Relaxed structures: Ta4AlGe

In Ta4AlGe, one Ge atom in 4 was replaced by As or Bi. All runs used one cell of 24 atoms, in which the atoms and the lattice relaxed.

As substituting for Ge in Ta4AlGe (I422), 1 in 4, relaxed in r2SCAN:
{"group": "I422", "cell": {"a": 8.879, "c": 10.243}, "sites": [["Al", "4c", 0, 0.5, 0], ["Al", "4e", 0, 0, 0.2519], ["As", "2a", 0, 0, 0], ["Ge", "2b", 0, 0, 0.5], ["Ge", "4d", 0, 0.5, 0.25], ["Ta", "16k", 0.0902, 0.2499, 0.8746], ["Ta", "16k", 0.091, 0.2501, 0.3751]]}

As substituting for Ge in Ta4AlGe (I422), 1 in 4, relaxed in PBEsol:
{"group": "I422", "cell": {"a": 8.825, "c": 10.216}, "sites": [["Al", "4c", 0, 0.5, 0], ["Al", "4e", 0, 0, 0.2519], ["As", "2a", 0, 0, 0], ["Ge", "2b", 0, 0, 0.5], ["Ge", "4d", 0, 0.5, 0.25], ["Ta", "16k", 0.0907, 0.2497, 0.8747], ["Ta", "16k", 0.0916, 0.2501, 0.3751]]}

As substituting for Ge in Ta4AlGe (I422), 1 in 4, relaxed in HSE06:
{"group": "I422", "cell": {"a": 8.878, "c": 10.226}, "sites": [["Al", "4c", 0, 0.5, 0], ["Al", "4e", 0, 0, 0.2519], ["As", "2a", 0, 0, 0], ["Ge", "2b", 0, 0, 0.5], ["Ge", "4d", 0, 0.5, 0.25], ["Ta", "16k", 0.0894, 0.2497, 0.8748], ["Ta", "16k", 0.0903, 0.2501, 0.3751]]}

Bi substituting for Ge in Ta4AlGe (I422), 1 in 4, relaxed in r2SCAN:
{"group": "I422", "cell": {"a": 8.951, "c": 10.385}, "sites": [["Al", "4c", 0, 0.5, 0], ["Al", "4e", 0, 0, 0.2574], ["Bi", "2a", 0, 0, 0], ["Ge", "2b", 0, 0, 0.5], ["Ge", "4d", 0, 0.5, 0.25], ["Ta", "16k", 0.0898, 0.2535, 0.3767], ["Ta", "16k", 0.0961, 0.2599, 0.8687]]}

Bi substituting for Ge in Ta4AlGe (I422), 1 in 4, relaxed in PBEsol:
{"group": "I422", "cell": {"a": 8.9, "c": 10.353}, "sites": [["Al", "4c", 0, 0.5, 0], ["Al", "4e", 0, 0, 0.2572], ["Bi", "2a", 0, 0, 0], ["Ge", "2b", 0, 0, 0.5], ["Ge", "4d", 0, 0.5, 0.25], ["Ta", "16k", 0.0901, 0.2532, 0.3766], ["Ta", "16k", 0.0967, 0.2597, 0.8685]]}

Bi substituting for Ge in Ta4AlGe (I422), 1 in 4, relaxed in HSE06:
{"group": "I422", "cell": {"a": 8.946, "c": 10.368}, "sites": [["Al", "4c", 0, 0.5, 0], ["Al", "4e", 0, 0, 0.2572], ["Bi", "2a", 0, 0, 0], ["Ge", "2b", 0, 0, 0.5], ["Ge", "4d", 0, 0.5, 0.25], ["Ta", "16k", 0.089, 0.2537, 0.3767], ["Ta", "16k", 0.0955, 0.2599, 0.8691]]}
